Relaxed structures from a DFT study of TiF4 adsorbed on hydroxylated anatase TiO2(001), with 4.7 terminal OH per nm²

They can include metastable forms and reference structures, such as a clean host or a free molecule. Learned potentials proposed many of the starting structures, and made any amorphous part.

A slab (F4H12O78Ti37), relaxed in r2SCAN+rVV10 with the first 63 atoms held:
131
Lattice="11.3252 0 0 0 11.3252 0 0 0 29" pbc="T T F"
H 8.209 0.358 5
H 1.219 0.565 5.51
H 5.074 3.08 5.616
O 7.602 0.597 5.709
H 11.316 2.146 5.725
O 0.296 0.587 5.818
O 3.492 0.589 5.821
H 3.692 1.567 5.768
H 7.426 2.144 5.76
O 11.254 3.138 5.788
O 4.137 3.077 5.883
O 7.269 3.125 5.881
O 0.017 5.879 6.621
O 3.733 5.895 6.627
O 7.56 5.909 6.598
O 11.28 9.149 6.622
O 3.805 9.166 6.598
O 7.571 9.197 6.658
Ti 11.31 4.165 7.205
Ti 3.755 10.856 7.22
Ti 7.536 10.867 7.233
Ti 3.772 4.221 7.28
Ti 7.527 4.213 7.252
Ti 11.322 10.812 7.269
Ti -0.001 7.499 7.414
Ti 3.772 7.538 7.405
Ti 7.549 7.511 7.417
O 9.453 11.131 7.65
O 5.666 11.151 7.643
O 1.909 3.917 7.657
O 9.411 4.004 7.693
O 5.644 4.198 7.778
O 5.663 7.532 7.775
O 9.434 7.519 7.785
O 1.884 7.566 7.78
O 1.871 10.9 7.752
O 3.765 3.738 9.233
O 7.541 3.722 9.218
O 11.323 3.737 9.187
O 7.551 11.246 9.197
O 11.315 11.25 9.237
O 3.781 11.277 9.204
O 3.774 7.502 9.328
O 7.546 7.479 9.333
O 11.324 7.494 9.337
Ti 1.874 3.714 9.639
Ti 9.431 3.734 9.633
Ti 5.655 11.305 9.639
Ti 9.438 11.298 9.65
Ti 5.659 3.75 9.663
Ti 1.887 7.501 9.727
Ti 5.658 7.518 9.728
Ti 9.437 7.51 9.728
Ti 1.89 11.271 9.658
O 1.877 1.839 10.058
O 5.665 1.846 10.059
O 9.434 1.844 10.06
O 1.883 5.615 10.093
O 5.657 5.631 10.125
O 9.435 5.617 10.103
O 1.894 9.389 10.119
O 5.66 9.404 10.093
O 9.427 9.398 10.096
O 5.647 11.295 11.621
O 9.419 11.293 11.63
O 1.861 3.719 11.675
O 5.659 3.724 11.691
O 9.454 3.724 11.681
O 1.876 7.505 11.683
O 5.66 7.527 11.691
O 9.447 7.513 11.687
O 1.902 11.285 11.65
Ti 1.893 9.405 12.033
Ti 5.66 9.416 12.026
Ti 9.421 9.415 12.022
Ti 5.659 1.843 12.094
Ti 1.883 1.852 12.099
Ti 9.415 1.863 12.094
Ti 1.866 5.602 12.127
Ti 5.668 5.596 12.105
Ti 9.463 5.602 12.136
O 3.771 9.404 12.434
O 7.544 9.425 12.424
O 11.322 9.413 12.416
O 3.759 1.828 12.527
O 7.537 1.825 12.527
O 11.322 1.771 12.521
O 3.78 5.627 12.534
O 7.553 5.637 12.52
O 0.003 5.615 12.622
O 5.642 1.576 14.034
O 9.434 1.691 14.044
O 1.899 5.902 14.038
O 1.876 9.374 13.996
O 9.437 9.406 13.976
O 5.659 9.472 13.983
O 1.878 1.664 14.091
O 5.677 5.84 14.068
O 9.425 5.835 14.062
Ti 3.774 9.418 14.347
Ti 7.545 9.434 14.347
Ti 11.317 9.378 14.299
Ti 3.779 1.408 14.5
Ti 7.539 1.426 14.531
Ti 11.302 1.511 14.478
Ti 3.795 6.103 14.485
Ti 7.546 6.095 14.485
Ti 0.022 5.911 14.667
F 0.181 3.644 14.793
O 11.284 7.648 15.004
O 11.316 11.11 14.958
O 3.802 7.788 15.124
O 7.554 7.779 15.104
O 3.714 11.067 15.136
O 7.594 11.054 15.156
O 3.857 2.519 15.946
O 7.479 2.461 15.938
O 3.721 5.084 15.949
H 7.38 3.454 16.003
H 3.901 4.102 15.976
O 7.531 5.021 15.967
F 10.153 5.08 16.295
H 2.068 5.329 16.311
O 10.947 2.021 16.399
H 8.396 5.069 16.416
O 1.086 5.426 16.387
H 3.175 2.473 16.64
Ti 0.177 3.825 16.921
H 10.732 1.344 17.049
F 1.789 3.204 17.459
F 10.739 3.846 18.498

A slab (F4H12O78Ti37), relaxed in r2SCAN+rVV10 with the first 63 atoms held:
131
Lattice="11.3252 0 0 0 11.3252 0 0 0 29" pbc="T T F"
H 8.209 0.358 5
H 1.219 0.565 5.51
H 5.074 3.08 5.616
O 7.602 0.597 5.709
H 11.316 2.146 5.725
O 0.296 0.587 5.818
O 3.492 0.589 5.821
H 3.692 1.567 5.768
H 7.426 2.144 5.76
O 11.254 3.138 5.788
O 4.137 3.077 5.883
O 7.269 3.125 5.881
O 0.017 5.879 6.621
O 3.733 5.895 6.627
O 7.56 5.909 6.598
O 11.28 9.149 6.622
O 3.805 9.166 6.598
O 7.571 9.197 6.658
Ti 11.31 4.165 7.205
Ti 3.755 10.856 7.22
Ti 7.536 10.867 7.233
Ti 3.772 4.221 7.28
Ti 7.527 4.213 7.252
Ti 11.322 10.812 7.269
Ti -0.001 7.499 7.414
Ti 3.772 7.538 7.405
Ti 7.549 7.511 7.417
O 9.453 11.131 7.65
O 5.666 11.151 7.643
O 1.909 3.917 7.657
O 9.411 4.004 7.693
O 5.644 4.198 7.778
O 5.663 7.532 7.775
O 9.434 7.519 7.785
O 1.884 7.566 7.78
O 1.871 10.9 7.752
O 3.765 3.738 9.233
O 7.541 3.722 9.218
O 11.323 3.737 9.187
O 7.551 11.246 9.197
O 11.315 11.25 9.237
O 3.781 11.277 9.204
O 3.774 7.502 9.328
O 7.546 7.479 9.333
O 11.324 7.494 9.337
Ti 1.874 3.714 9.639
Ti 9.431 3.734 9.633
Ti 5.655 11.305 9.639
Ti 9.438 11.298 9.65
Ti 5.659 3.75 9.663
Ti 1.887 7.501 9.727
Ti 5.658 7.518 9.728
Ti 9.437 7.51 9.728
Ti 1.89 11.271 9.658
O 1.877 1.839 10.058
O 5.665 1.846 10.059
O 9.434 1.844 10.06
O 1.883 5.615 10.093
O 5.657 5.631 10.125
O 9.435 5.617 10.103
O 1.894 9.389 10.119
O 5.66 9.404 10.093
O 9.427 9.398 10.096
O 5.656 11.281 11.606
O 1.925 3.732 11.655
O 5.666 3.729 11.696
O 9.373 3.738 11.663
O 1.895 7.498 11.687
O 5.652 7.525 11.696
O 9.43 7.505 11.682
O 1.859 11.29 11.664
O 9.456 11.293 11.651
Ti 1.862 9.411 12.046
Ti 5.663 9.414 12.035
Ti 9.456 9.418 12.039
Ti 5.654 1.824 12.084
Ti 1.857 1.859 12.108
Ti 9.449 1.873 12.101
Ti 1.946 5.596 12.086
Ti 5.662 5.59 12.113
Ti 9.367 5.603 12.092
O 7.556 9.421 12.44
O 11.323 9.378 12.436
O 3.766 9.452 12.442
O 3.77 1.827 12.515
O 7.543 1.794 12.499
O 11.31 1.918 12.471
O 3.786 5.645 12.534
O 11.323 5.56 12.494
O 7.529 5.654 12.552
O 5.664 1.446 13.983
O 1.868 9.329 14.01
O 9.457 9.311 14.006
O 5.659 9.434 13.998
O 1.89 1.781 14.063
O 9.395 1.825 14.084
O 1.898 5.782 14.055
O 5.644 5.772 14.101
O 9.435 5.795 14.053
Ti 3.769 9.436 14.34
Ti 7.555 9.39 14.35
Ti 11.314 5.658 14.357
Ti 11.323 9.47 14.385
Ti 3.772 1.445 14.486
Ti 7.551 1.407 14.463
Ti 3.787 6.063 14.535
Ti 11.319 1.705 14.566
Ti 7.539 6.043 14.57
O 11.277 11.224 14.639
O 11.305 3.818 14.84
O 11.311 7.516 14.997
O 3.772 7.735 15.085
O 7.532 7.752 15.142
O 3.694 11.064 15.114
O 7.636 11.052 15.097
H 0.012 3.761 15.811
O 4.032 2.528 15.869
O 7.173 2.516 15.886
O 7.614 5.05 16.012
H 6.231 2.517 16.133
H 3.852 3.489 16.051
H 7.541 4.056 16.062
O 3.693 5.081 16.092
O 0.034 1.885 16.396
F 0.175 5.662 16.525
F 0.263 9.404 16.467
Ti 0.254 7.529 16.835
H 3.354 5.506 16.889
H 0.063 1.106 16.959
F 1.883 7.447 17.519
F 10.229 7.6 17.948

A slab (F4H12O78Ti37), relaxed in r2SCAN+rVV10 with the first 63 atoms held:
131
Lattice="11.3252 0 0 0 11.3252 0 0 0 29" pbc="T T F"
H 8.209 0.358 5
H 1.219 0.565 5.51
H 5.074 3.08 5.616
O 7.602 0.597 5.709
H 11.316 2.146 5.725
O 0.296 0.587 5.818
O 3.492 0.589 5.821
H 3.692 1.567 5.768
H 7.426 2.144 5.76
O 11.254 3.138 5.788
O 4.137 3.077 5.883
O 7.269 3.125 5.881
O 0.017 5.879 6.621
O 3.733 5.895 6.627
O 7.56 5.909 6.598
O 11.28 9.149 6.622
O 3.805 9.166 6.598
O 7.571 9.197 6.658
Ti 11.31 4.165 7.205
Ti 3.755 10.856 7.22
Ti 7.536 10.867 7.233
Ti 3.772 4.221 7.28
Ti 7.527 4.213 7.252
Ti 11.322 10.812 7.269
Ti -0.001 7.499 7.414
Ti 3.772 7.538 7.405
Ti 7.549 7.511 7.417
O 9.453 11.131 7.65
O 5.666 11.151 7.643
O 1.909 3.917 7.657
O 9.411 4.004 7.693
O 5.644 4.198 7.778
O 5.663 7.532 7.775
O 9.434 7.519 7.785
O 1.884 7.566 7.78
O 1.871 10.9 7.752
O 3.765 3.738 9.233
O 7.541 3.722 9.218
O 11.323 3.737 9.187
O 7.551 11.246 9.197
O 11.315 11.25 9.237
O 3.781 11.277 9.204
O 3.774 7.502 9.328
O 7.546 7.479 9.333
O 11.324 7.494 9.337
Ti 1.874 3.714 9.639
Ti 9.431 3.734 9.633
Ti 5.655 11.305 9.639
Ti 9.438 11.298 9.65
Ti 5.659 3.75 9.663
Ti 1.887 7.501 9.727
Ti 5.658 7.518 9.728
Ti 9.437 7.51 9.728
Ti 1.89 11.271 9.658
O 1.877 1.839 10.058
O 5.665 1.846 10.059
O 9.434 1.844 10.06
O 1.883 5.615 10.093
O 5.657 5.631 10.125
O 9.435 5.617 10.103
O 1.894 9.389 10.119
O 5.66 9.404 10.093
O 9.427 9.398 10.096
O 5.654 11.28 11.605
O 1.923 3.732 11.655
O 5.664 3.729 11.696
O 9.371 3.739 11.663
O 1.894 7.498 11.687
O 5.651 7.526 11.696
O 9.429 7.505 11.682
O 1.858 11.29 11.664
O 9.454 11.293 11.651
Ti 1.86 9.411 12.046
Ti 5.662 9.414 12.035
Ti 9.454 9.418 12.039
Ti 5.653 1.824 12.083
Ti 1.856 1.859 12.108
Ti 9.448 1.873 12.101
Ti 1.945 5.596 12.086
Ti 5.661 5.59 12.113
Ti 9.366 5.603 12.092
O 7.554 9.422 12.44
O 11.321 9.377 12.436
O 3.764 9.452 12.443
O 3.768 1.828 12.515
O 7.542 1.794 12.498
O 11.308 1.919 12.47
O 3.785 5.646 12.534
O 11.323 5.56 12.494
O 7.527 5.655 12.552
O 5.662 1.438 13.98
O 1.867 9.328 14.011
O 9.455 9.311 14.005
O 5.658 9.438 13.998
O 1.889 1.781 14.063
O 9.394 1.825 14.083
O 1.898 5.782 14.056
O 5.643 5.771 14.101
O 9.434 5.794 14.052
Ti 3.768 9.438 14.341
Ti 7.554 9.392 14.35
Ti 11.314 5.657 14.357
Ti 11.321 9.47 14.385
Ti 3.772 1.446 14.485
Ti 7.549 1.407 14.461
Ti 3.787 6.065 14.535
Ti 11.316 1.705 14.566
Ti 7.538 6.043 14.57
O 11.278 11.224 14.636
O 11.308 3.817 14.84
O 11.309 7.514 14.996
O 3.776 7.737 15.085
O 7.532 7.752 15.14
O 3.691 11.066 15.115
O 7.637 11.053 15.098
H 0.015 3.763 15.812
O 4.041 2.535 15.861
O 7.162 2.52 15.877
H 3.858 3.495 16.049
O 7.612 5.052 16.014
H 6.218 2.523 16.117
H 7.536 4.058 16.062
O 3.695 5.086 16.095
O 0.023 1.882 16.396
F 0.152 5.66 16.528
F 0.234 9.403 16.47
Ti 0.226 7.528 16.838
H 3.371 5.516 16.896
H 0.044 1.101 16.957
F 1.85 7.451 17.534
F 10.19 7.598 17.938

A slab (F4H12O78Ti37), relaxed in r2SCAN+rVV10 with the first 63 atoms held:
131
Lattice="11.3252 0 0 0 11.3252 0 0 0 29" pbc="T T F"
H 8.209 0.358 5
H 1.219 0.565 5.51
H 5.074 3.08 5.616
O 7.602 0.597 5.709
H 11.316 2.146 5.725
O 0.296 0.587 5.818
O 3.492 0.589 5.821
H 3.692 1.567 5.768
H 7.426 2.144 5.76
O 11.254 3.138 5.788
O 4.137 3.077 5.883
O 7.269 3.125 5.881
O 0.017 5.879 6.621
O 3.733 5.895 6.627
O 7.56 5.909 6.598
O 11.28 9.149 6.622
O 3.805 9.166 6.598
O 7.571 9.197 6.658
Ti 11.31 4.165 7.205
Ti 3.755 10.856 7.22
Ti 7.536 10.867 7.233
Ti 3.772 4.221 7.28
Ti 7.527 4.213 7.252
Ti 11.322 10.812 7.269
Ti -0.001 7.499 7.414
Ti 3.772 7.538 7.405
Ti 7.549 7.511 7.417
O 9.453 11.131 7.65
O 5.666 11.151 7.643
O 1.909 3.917 7.657
O 9.411 4.004 7.693
O 5.644 4.198 7.778
O 5.663 7.532 7.775
O 9.434 7.519 7.785
O 1.884 7.566 7.78
O 1.871 10.9 7.752
O 3.765 3.738 9.233
O 7.541 3.722 9.218
O 11.323 3.737 9.187
O 7.551 11.246 9.197
O 11.315 11.25 9.237
O 3.781 11.277 9.204
O 3.774 7.502 9.328
O 7.546 7.479 9.333
O 11.324 7.494 9.337
Ti 1.874 3.714 9.639
Ti 9.431 3.734 9.633
Ti 5.655 11.305 9.639
Ti 9.438 11.298 9.65
Ti 5.659 3.75 9.663
Ti 1.887 7.501 9.727
Ti 5.658 7.518 9.728
Ti 9.437 7.51 9.728
Ti 1.89 11.271 9.658
O 1.877 1.839 10.058
O 5.665 1.846 10.059
O 9.434 1.844 10.06
O 1.883 5.615 10.093
O 5.657 5.631 10.125
O 9.435 5.617 10.103
O 1.894 9.389 10.119
O 5.66 9.404 10.093
O 9.427 9.398 10.096
O 1.884 11.285 11.639
O 5.631 11.298 11.626
O 9.448 11.296 11.633
O 1.873 3.722 11.675
O 5.692 3.731 11.697
O 9.406 3.727 11.675
O 1.885 7.506 11.682
O 5.642 7.52 11.694
O 9.461 7.506 11.692
Ti 1.885 9.405 12.038
Ti 5.64 9.422 12.022
Ti 9.454 9.414 12.02
Ti 1.875 1.84 12.091
Ti 5.643 1.848 12.1
Ti 9.425 1.859 12.101
Ti 1.884 5.597 12.104
Ti 5.656 5.61 12.123
Ti 9.457 5.592 12.122
O 0.005 9.416 12.425
O 3.764 9.42 12.431
O 7.546 9.418 12.376
O 3.762 1.832 12.523
O 7.544 1.761 12.522
O 11.3 1.822 12.516
O 3.787 5.628 12.526
O 11.323 5.623 12.554
O 7.558 5.695 12.557
O 1.861 1.554 14.019
O 1.91 5.916 14.026
O 1.884 9.411 14.001
O 5.663 9.44 13.963
O 9.431 9.419 13.959
O 5.652 1.693 14.056
O 9.42 1.744 14.102
O 5.656 5.733 14.123
O 9.444 5.696 14.122
Ti 7.547 9.401 14.259
Ti 11.321 9.412 14.349
Ti 3.772 9.42 14.354
Ti 0.004 1.414 14.498
Ti 3.754 1.407 14.52
Ti 7.545 1.529 14.504
Ti 7.59 5.923 14.509
Ti 3.763 6.086 14.511
Ti 0.023 6.069 14.56
H 6.35 3.724 14.719
O 7.31 3.719 14.868
O 7.546 7.669 14.88
O 7.561 11.121 14.946
O 3.839 7.768 15.119
O 11.275 7.778 15.123
O 11.261 11.057 15.128
O 3.8 11.038 15.156
O 3.654 2.447 15.916
O 0.095 2.525 15.911
H 3.499 3.428 15.989
O 3.645 5.017 15.968
O 0.264 5.14 16.021
H 0.455 4.176 16.083
H 10.579 2.798 16.345
O 7.354 1.88 16.485
F 7.721 5.619 16.471
H 4.421 4.94 16.563
F 9.337 3.707 16.775
Ti 7.533 3.74 17.02
H 7.359 1.159 17.123
F 5.762 4.183 17.139
F 7.646 3.383 18.738

A slab (F4H12O78Ti37), relaxed in r2SCAN+rVV10 with the first 63 atoms held:
131
Lattice="11.3252 0 0 0 11.3252 0 0 0 29" pbc="T T F"
H 8.209 0.358 5
H 1.219 0.565 5.51
H 5.074 3.08 5.616
O 7.602 0.597 5.709
H 11.316 2.146 5.725
O 0.296 0.587 5.818
O 3.492 0.589 5.821
H 3.692 1.567 5.768
H 7.426 2.144 5.76
O 11.254 3.138 5.788
O 4.137 3.077 5.883
O 7.269 3.125 5.881
O 0.017 5.879 6.621
O 3.733 5.895 6.627
O 7.56 5.909 6.598
O 11.28 9.149 6.622
O 3.805 9.166 6.598
O 7.571 9.197 6.658
Ti 11.31 4.165 7.205
Ti 3.755 10.856 7.22
Ti 7.536 10.867 7.233
Ti 3.772 4.221 7.28
Ti 7.527 4.213 7.252
Ti 11.322 10.812 7.269
Ti -0.001 7.499 7.414
Ti 3.772 7.538 7.405
Ti 7.549 7.511 7.417
O 9.453 11.131 7.65
O 5.666 11.151 7.643
O 1.909 3.917 7.657
O 9.411 4.004 7.693
O 5.644 4.198 7.778
O 5.663 7.532 7.775
O 9.434 7.519 7.785
O 1.884 7.566 7.78
O 1.871 10.9 7.752
O 3.765 3.738 9.233
O 7.541 3.722 9.218
O 11.323 3.737 9.187
O 7.551 11.246 9.197
O 11.315 11.25 9.237
O 3.781 11.277 9.204
O 3.774 7.502 9.328
O 7.546 7.479 9.333
O 11.324 7.494 9.337
Ti 1.874 3.714 9.639
Ti 9.431 3.734 9.633
Ti 5.655 11.305 9.639
Ti 9.438 11.298 9.65
Ti 5.659 3.75 9.663
Ti 1.887 7.501 9.727
Ti 5.658 7.518 9.728
Ti 9.437 7.51 9.728
Ti 1.89 11.271 9.658
O 1.877 1.839 10.058
O 5.665 1.846 10.059
O 9.434 1.844 10.06
O 1.883 5.615 10.093
O 5.657 5.631 10.125
O 9.435 5.617 10.103
O 1.894 9.389 10.119
O 5.66 9.404 10.093
O 9.427 9.398 10.096
O 1.898 11.288 11.649
O 5.646 11.293 11.621
O 9.42 11.294 11.634
O 1.857 3.708 11.675
O 5.661 3.719 11.694
O 9.456 3.718 11.679
O 1.874 7.507 11.684
O 5.659 7.527 11.683
O 9.445 7.514 11.685
Ti 1.888 9.401 12.034
Ti 5.656 9.414 12.026
Ti 9.419 9.414 12.023
Ti 1.884 1.849 12.1
Ti 5.657 1.847 12.082
Ti 9.421 1.872 12.086
Ti 1.861 5.599 12.128
Ti 5.673 5.605 12.116
Ti 9.46 5.61 12.145
O 3.768 9.388 12.433
O 7.541 9.386 12.423
O 11.318 9.401 12.418
O 3.763 1.813 12.529
O 7.542 1.794 12.509
O 11.316 1.757 12.543
O 3.773 5.603 12.527
O 7.556 5.597 12.547
O 0.005 5.598 12.614
O 5.66 1.608 14.041
O 1.896 5.939 14.027
O 9.445 5.899 14.043
O 5.659 5.964 14.027
O 1.871 9.437 13.996
O 9.432 9.441 13.978
O 5.655 9.495 13.98
O 1.892 1.681 14.11
O 9.407 1.783 14.076
Ti 3.77 9.437 14.348
Ti 7.54 9.417 14.344
Ti 11.313 9.403 14.302
Ti 3.784 1.423 14.501
Ti 7.556 1.431 14.497
Ti 11.311 1.548 14.496
Ti 3.797 6.137 14.464
Ti 7.561 6.096 14.522
Ti 0.021 5.936 14.668
F 0.237 3.649 14.771
O 11.295 7.685 15.001
O 11.297 11.151 14.961
O 3.772 7.822 15.133
O 7.546 7.817 15.142
O 3.737 11.092 15.145
O 7.581 11.095 15.115
H 3.95 4.124 15.945
O 3.748 5.098 15.915
O 7.464 5.054 15.914
O 3.954 2.52 15.969
O 7.366 2.484 16.004
H 7.522 4.066 16.017
F 10.189 5.074 16.215
H 2.083 5.363 16.307
O 10.924 2.065 16.406
O 1.105 5.472 16.385
H 6.52 2.389 16.466
H 3.224 2.527 16.62
Ti 0.18 3.876 16.907
H 10.738 1.387 17.064
F 1.817 3.215 17.361
F 10.812 3.91 18.514

A slab (H12O78Ti36), relaxed in r2SCAN+rVV10 with the first 63 atoms held:
126
Lattice="11.3252 0 0 0 11.3252 0 0 0 29" pbc="T T F"
H 8.209 0.358 5
H 1.219 0.565 5.51
H 5.074 3.08 5.616
O 7.602 0.597 5.709
H 11.316 2.146 5.725
O 0.296 0.587 5.818
O 3.492 0.589 5.821
H 3.692 1.567 5.768
H 7.426 2.144 5.76
O 11.254 3.138 5.788
O 4.137 3.077 5.883
O 7.269 3.125 5.881
O 0.017 5.879 6.621
O 3.733 5.895 6.627
O 7.56 5.909 6.598
O 11.28 9.149 6.622
O 3.805 9.166 6.598
O 7.571 9.197 6.658
Ti 11.31 4.165 7.205
Ti 3.755 10.856 7.22
Ti 7.536 10.867 7.233
Ti 3.772 4.221 7.28
Ti 7.527 4.213 7.252
Ti 11.322 10.812 7.269
Ti -0.001 7.499 7.414
Ti 3.772 7.538 7.405
Ti 7.549 7.511 7.417
O 9.453 11.131 7.65
O 5.666 11.151 7.643
O 1.909 3.917 7.657
O 9.411 4.004 7.693
O 5.644 4.198 7.778
O 5.663 7.532 7.775
O 9.434 7.519 7.785
O 1.884 7.566 7.78
O 1.871 10.9 7.752
O 3.765 3.738 9.233
O 7.541 3.722 9.218
O 11.323 3.737 9.187
O 7.551 11.246 9.197
O 11.315 11.25 9.237
O 3.781 11.277 9.204
O 3.774 7.502 9.328
O 7.546 7.479 9.333
O 11.324 7.494 9.337
Ti 1.874 3.714 9.639
Ti 9.431 3.734 9.633
Ti 5.655 11.305 9.639
Ti 9.438 11.298 9.65
Ti 5.659 3.75 9.663
Ti 1.887 7.501 9.727
Ti 5.658 7.518 9.728
Ti 9.437 7.51 9.728
Ti 1.89 11.271 9.658
O 1.877 1.839 10.058
O 5.665 1.846 10.059
O 9.434 1.844 10.06
O 1.883 5.615 10.093
O 5.657 5.631 10.125
O 9.435 5.617 10.103
O 1.894 9.389 10.119
O 5.66 9.404 10.093
O 9.427 9.398 10.096
O 5.667 11.288 11.608
O 9.437 11.3 11.639
O 1.878 3.719 11.671
O 5.655 3.721 11.694
O 9.44 3.724 11.681
O 1.89 7.498 11.69
O 5.657 7.516 11.699
O 9.432 7.521 11.668
O 1.882 11.289 11.653
Ti 1.889 9.406 12.039
Ti 5.662 9.409 12.03
Ti 9.433 9.42 12.028
Ti 5.665 1.83 12.084
Ti 1.887 1.856 12.096
Ti 9.431 1.868 12.106
Ti 1.883 5.599 12.125
Ti 5.649 5.589 12.126
Ti 9.435 5.613 12.098
O 3.775 9.4 12.428
O 7.549 9.416 12.429
O 11.322 9.381 12.425
O 0.001 1.804 12.548
O 3.765 1.814 12.506
O 7.556 1.836 12.538
O 7.539 5.619 12.53
O 11.317 5.596 12.541
O 3.774 5.608 12.576
O 5.647 1.453 13.984
O 9.421 6.047 13.989
O 1.885 9.416 13.985
O 9.438 9.44 13.981
O 5.661 9.475 13.979
O 1.903 1.701 14.09
O 9.44 1.718 14.096
O 5.685 5.796 14.113
O 1.862 5.87 14.066
Ti 3.776 9.397 14.348
Ti 11.323 9.404 14.34
Ti 7.548 9.438 14.351
Ti 3.774 1.383 14.476
Ti 7.53 1.424 14.523
Ti 11.313 1.434 14.514
Ti 7.546 6.108 14.481
Ti 11.304 6.094 14.508
Ti 3.76 6.053 14.557
O 0.004 7.796 15.146
O 3.794 7.77 15.129
O 7.515 7.788 15.116
O 0.021 11.095 15.098
O 3.727 11.05 15.137
O 7.584 11.065 15.162
O 4.095 2.492 15.912
O 7.255 2.495 15.91
O 7.896 4.979 15.898
O 11.065 5.025 15.898
O 0.046 2.487 16.039
H 7.461 3.473 15.976
H 3.767 4.05 16.041
H 11.215 4.043 16.011
O 3.701 5.041 15.988
H 5.025 2.48 16.203
H 8.831 4.984 16.171
H 0.597 2.214 16.78
